Relaxed structures from a DFT study of these cases:
- bis(ethylcyclopentadienyl)ruthenium adsorbed on a full inhibitor layer of butylamine (bound by BuNH2 → C4H10N* + ½ H2; 5.6 per nm²) on bare TiN(100)
- the reaction Ru(EtCp)2 → C14H17Ru* + H* (by C-H scission, on the surface's metal atoms; Ru(EtCp)2 = bis(ethylcyclopentadienyl)ruthenium) at a full inhibitor layer of butylamine (bound by BuNH2 → C4H10N* + ½ H2; 5.6 per nm²) on bare TiN(100)
- the reaction [C4H9N]H* + Ru(EtCp)2 → [C4H9N]Ru(EtCp)* + EtCpH (Ru(EtCp)2 = bis(ethylcyclopentadienyl)ruthenium) at a full inhibitor layer of butylamine (bound by BuNH2 → C4H10N* + ½ H2; 5.6 per nm²) on bare TiN(100)
- bis(ethylcyclopentadienyl)ruthenium adsorbed on a full inhibitor layer of butylamine (bound by BuNH2 → C4H10N* + ½ H2; 5.6 per nm²), less one molecule per cell, on bare TiN(100)
- the reaction [C4H9N]H* + Ru(EtCp)2 → [C4H9N]Ru(EtCp)* + EtCpH (Ru(EtCp)2 = bis(ethylcyclopentadienyl)ruthenium) at a full inhibitor layer of butylamine (bound by BuNH2 → C4H10N* + ½ H2; 5.6 per nm²), less one molecule per cell, on bare TiN(100)

They can include metastable forms and reference structures, such as a clean host or a free molecule. Learned potentials proposed many of the starting structures, and made any amorphous part.

A slab (C50H108N89RuTi80), relaxed in r2SCAN+rVV10 with the first 80 atoms held:
328
Lattice="13.3585 0 0 0 13.3585 0 0 0 32.5" pbc="T T F"
N 0 0 6
N 6.679 0 6
Ti 4.676 0.668 6
Ti 11.355 0.668 6
N 2.672 1.336 6
N 9.351 1.336 6
Ti 0.668 2.004 6
Ti 7.347 2.004 6
N 5.343 2.672 6
N 12.023 2.672 6
Ti 3.34 3.34 6
Ti 10.019 3.34 6
N 1.336 4.008 6
N 8.015 4.008 6
Ti 6.011 4.676 6
Ti 12.691 4.676 6
N 4.008 5.343 6
N 10.687 5.343 6
Ti 2.004 6.011 6
Ti 8.683 6.011 6
N 0 6.679 6
N 6.679 6.679 6
Ti 4.676 7.347 6
Ti 11.355 7.347 6
N 2.672 8.015 6
N 9.351 8.015 6
Ti 0.668 8.683 6
Ti 7.347 8.683 6
N 5.343 9.351 6
N 12.023 9.351 6
Ti 3.34 10.019 6
Ti 10.019 10.019 6
N 1.336 10.687 6
N 8.015 10.687 6
Ti 6.011 11.355 6
Ti 12.691 11.355 6
N 4.008 12.023 6
N 10.687 12.023 6
Ti 2.004 12.691 6
Ti 8.683 12.691 6
Ti 0 0 8.112
Ti 6.679 0 8.112
N 4.676 0.668 8.112
N 11.355 0.668 8.112
Ti 2.672 1.336 8.112
Ti 9.351 1.336 8.112
N 0.668 2.004 8.112
N 7.347 2.004 8.112
Ti 5.343 2.672 8.112
Ti 12.023 2.672 8.112
N 3.34 3.34 8.112
N 10.019 3.34 8.112
Ti 1.336 4.008 8.112
Ti 8.015 4.008 8.112
N 6.011 4.676 8.112
N 12.691 4.676 8.112
Ti 4.008 5.343 8.112
Ti 10.687 5.343 8.112
N 2.004 6.011 8.112
N 8.683 6.011 8.112
Ti 0 6.679 8.112
Ti 6.679 6.679 8.112
N 4.676 7.347 8.112
N 11.355 7.347 8.112
Ti 2.672 8.015 8.112
Ti 9.351 8.015 8.112
N 0.668 8.683 8.112
N 7.347 8.683 8.112
Ti 5.343 9.351 8.112
Ti 12.023 9.351 8.112
N 3.34 10.019 8.112
N 10.019 10.019 8.112
Ti 1.336 10.687 8.112
Ti 8.015 10.687 8.112
N 6.011 11.355 8.112
N 12.691 11.355 8.112
Ti 4.008 12.023 8.112
Ti 10.687 12.023 8.112
N 2.004 12.691 8.112
N 8.683 12.691 8.112
Ti 4.683 0.663 10.229
Ti 11.366 0.682 10.218
N 9.35 1.331 10.226
Ti 0.665 2.017 10.228
Ti 7.343 1.998 10.222
N 5.342 2.67 10.234
N 12.024 2.68 10.246
Ti 3.338 3.336 10.232
Ti 10.015 3.334 10.221
N 1.339 4.016 10.234
N 8.012 4 10.246
Ti 6.006 4.676 10.224
Ti 12.692 4.688 10.22
N 10.688 5.35 10.237
Ti 2.009 6.021 10.232
Ti 8.685 6.003 10.226
N 6.681 6.677 10.235
Ti 4.675 7.333 10.226
N 2.665 8.022 10.24
Ti 0.622 8.664 10.227
Ti 7.333 8.687 10.237
Ti 3.379 10.006 10.225
Ti 10.047 9.99 10.246
N 8.024 10.678 10.245
Ti 12.66 11.333 10.238
Ti 6.011 11.359 10.226
N 4.005 12.022 10.237
Ti 2.016 12.737 10.219
Ti 8.671 12.684 10.234
N 0.002 13.356 10.233
N 6.679 13.354 10.247
N 2.674 1.346 10.256
N 4.004 5.341 10.251
N -0.001 6.682 10.255
Ti 11.362 7.377 10.253
N 9.349 8.009 10.269
N 5.348 9.347 10.255
N 12.022 9.353 10.266
N 1.341 10.69 10.25
N 10.679 12.022 10.255
Ti 0.012 0.024 12.219
Ti 9.343 1.336 12.201
Ti 5.343 2.667 12.217
Ti 1.336 4.018 12.22
Ti 10.685 5.329 12.222
Ti 6.674 6.668 12.219
Ti 2.679 8.025 12.222
Ti 1.328 10.7 12.22
Ti 8.014 10.68 12.226
Ti 4.013 12.029 12.223
N 4.683 0.666 12.321
N 11.354 0.679 12.308
N 0.659 2.021 12.338
N 7.341 1.977 12.309
N 10.018 3.33 12.324
N 3.342 3.352 12.333
N 6.01 4.669 12.312
N 12.703 4.692 12.27
N 2 6.023 12.348
N 8.672 5.962 12.285
N 4.672 7.335 12.308
N 0.693 8.706 12.319
N 6.016 11.349 12.307
N 12.709 11.385 12.343
Ti 10.718 12.035 12.341
N 8.678 12.687 12.336
N 11.356 7.338 12.39
N 7.334 8.682 12.36
N 3.332 10.031 12.365
N 10.014 10.021 12.39
N 2.009 12.692 12.366
Ti 12.015 2.686 12.519
Ti 8.002 3.988 12.545
Ti 12.016 9.362 12.524
Ti 2.671 1.332 12.574
Ti 4.013 5.336 12.586
Ti 0.013 6.67 12.577
Ti 9.332 7.988 12.553
Ti 5.323 9.342 12.566
Ti 6.683 13.334 12.582
N 12.024 2.964 14.434
N 9.16 7.647 14.446
N 2.734 1.413 14.497
N 7.936 3.788 14.467
N 4.106 5.357 14.511
N 0.078 6.778 14.501
N 5.202 9.281 14.507
N 6.652 13.189 14.509
N 10.61 12.368 14.578
H 9.737 12.889 14.644
H 12.083 0.51 14.674
H 0.418 4.099 14.732
H 9.561 5.603 14.687
C 12.328 9.703 14.738
H 12.438 10.785 14.732
H 8.367 1.773 14.759
H 11.137 3.237 14.845
H 12.616 7.291 14.806
H 2.516 2.325 14.888
H 3.878 6.25 14.941
H 13.336 9.32 14.939
H 7.119 11.208 14.94
H 6.237 0.62 14.995
H 4.858 3.484 15.002
H 7.574 4.566 15.01
H 6.19 7.525 15.038
H 8.448 8.151 14.961
H 4.516 9.881 14.955
H 1.879 7.742 15.073
H 10.427 11.487 15.056
H 3.496 12.927 15.069
C 9.701 6.56 15.227
C 8.364 2.717 15.329
C 13.13 3.371 15.27
C 11.657 13.104 15.33
H 10.786 6.665 15.365
C 1.158 6.97 15.438
C 3.254 0.543 15.517
H 0.412 2.505 15.494
C 4.669 4.455 15.484
H 1.744 6.045 15.512
C 5.924 8.501 15.48
H 10.331 9.281 15.453
C 7.072 12.181 15.455
H 12.438 12.39 15.596
H 9.404 2.864 15.673
H 6.888 8.978 15.748
H 5.654 4.809 15.833
C 11.352 9.284 15.847
H 8.09 12.378 15.842
H 4.21 0.928 15.914
H 11.526 8.241 16.119
H 6.492 2.191 16.248
H 10.505 1.274 16.274
H 12.288 5.034 16.303
H 5.198 11.601 16.336
H 1.412 13.16 16.347
H 2.85 3.759 16.394
H 7.947 6.33 16.41
H 4.19 7.804 16.513
C 11.111 0.414 16.577
C 7.479 2.55 16.56
C 12.652 4.033 16.557
C 9.023 6.447 16.584
C 2.3 0.343 16.693
C 3.776 4.254 16.705
C 6.135 12.068 16.657
C 0.679 7.396 16.827
C 5.147 8.268 16.769
H 0.196 8.371 16.752
H 11.786 3.472 16.923
H 9.484 4.373 16.888
H 1.946 1.329 17.022
H 12.846 1.587 17.032
H 7.304 3.544 16.986
H 5.872 13.083 16.976
H 3.477 5.242 17.075
H 13.254 6.703 17.14
H 9.149 7.398 17.121
C 11.308 10.097 17.122
H 10.446 13.077 17.093
H 8.231 0.647 17.23
H 4.902 9.242 17.21
H 1.187 4.703 17.324
H 6.047 6.415 17.356
H 9.108 10.228 17.411
C 12.204 0.865 17.531
H 4.708 2.486 17.499
C 9.516 5.305 17.457
H 2.698 7.016 17.463
H 2.309 9.539 17.457
H 6.989 10.303 17.549
H 3.315 12.007 17.539
C 8.061 1.648 17.639
H 0.064 10.587 17.628
C 0.34 4.1 17.658
H 10.572 5.459 17.691
C 10.092 10.518 17.747
H 12.843 0.012 17.758
H 0.737 3.093 17.826
C 4.43 3.487 17.844
C 5.904 7.415 17.78
C 6.726 11.324 17.847
H 9.049 2.026 17.915
C 1.797 7.474 17.875
H 6.909 7.83 17.912
C 12.374 10.692 17.862
C 2.951 12.986 17.867
H 5.369 3.985 18.112
H 7.665 11.812 18.127
H 3.841 0.192 18.17
C 2.109 8.898 18.322
H 7.659 4.949 18.523
H 11.088 2.362 18.644
H 6.207 1.155 18.669
C 8.711 5.148 18.741
C 11.66 1.45 18.826
H 1.544 6.866 18.75
H 4.866 10.773 18.838
C 10.396 11.406 18.829
H 1.194 12.155 18.826
C 7.2 1.553 18.892
H 2.65 2.795 18.877
H 12.901 5.708 18.866
H 1.26 9.32 18.863
C 11.822 11.505 18.905
C 13.178 4.661 18.973
H 2.981 8.939 18.976
C 3.555 3.368 19.084
H 4.252 6.828 19.072
C 5.242 7.282 19.145
C 5.811 11.272 19.064
C 2.037 12.804 19.069
H 10.982 6.577 19.188
H 10.991 0.744 19.324
H 12.294 4.124 19.322
H 8.747 6.053 19.347
Ru 11.222 9.507 19.325
H 1.632 0.404 19.406
H 7.062 2.535 19.35
H 9.087 4.324 19.353
H 3.246 4.355 19.441
H 5.572 12.277 19.42
H 12.464 1.701 19.522
H 9.685 11.91 19.468
H 7.66 0.898 19.636
H 5.128 8.256 19.625
H 12.377 12.1 19.614
H 0.576 4.6 19.759
H 5.844 6.654 19.806
H 4.087 2.869 19.897
C 11.087 7.394 19.879
H 6.284 10.73 19.886
H 2.57 12.351 19.909
H 13.307 7.586 20.116
H 8.96 7.979 20.32
C 12.316 7.925 20.373
C 10.019 8.129 20.483
C 12.005 8.98 21.282
C 10.581 9.118 21.353
H 8.892 10.348 21.728
H 12.719 9.591 21.816
C 9.817 10.054 22.232
H 10.398 10.969 22.381
H 8.888 8.518 23.453
C 9.488 9.42 23.586
H 10.4 9.137 24.114
H 8.929 10.112 24.218
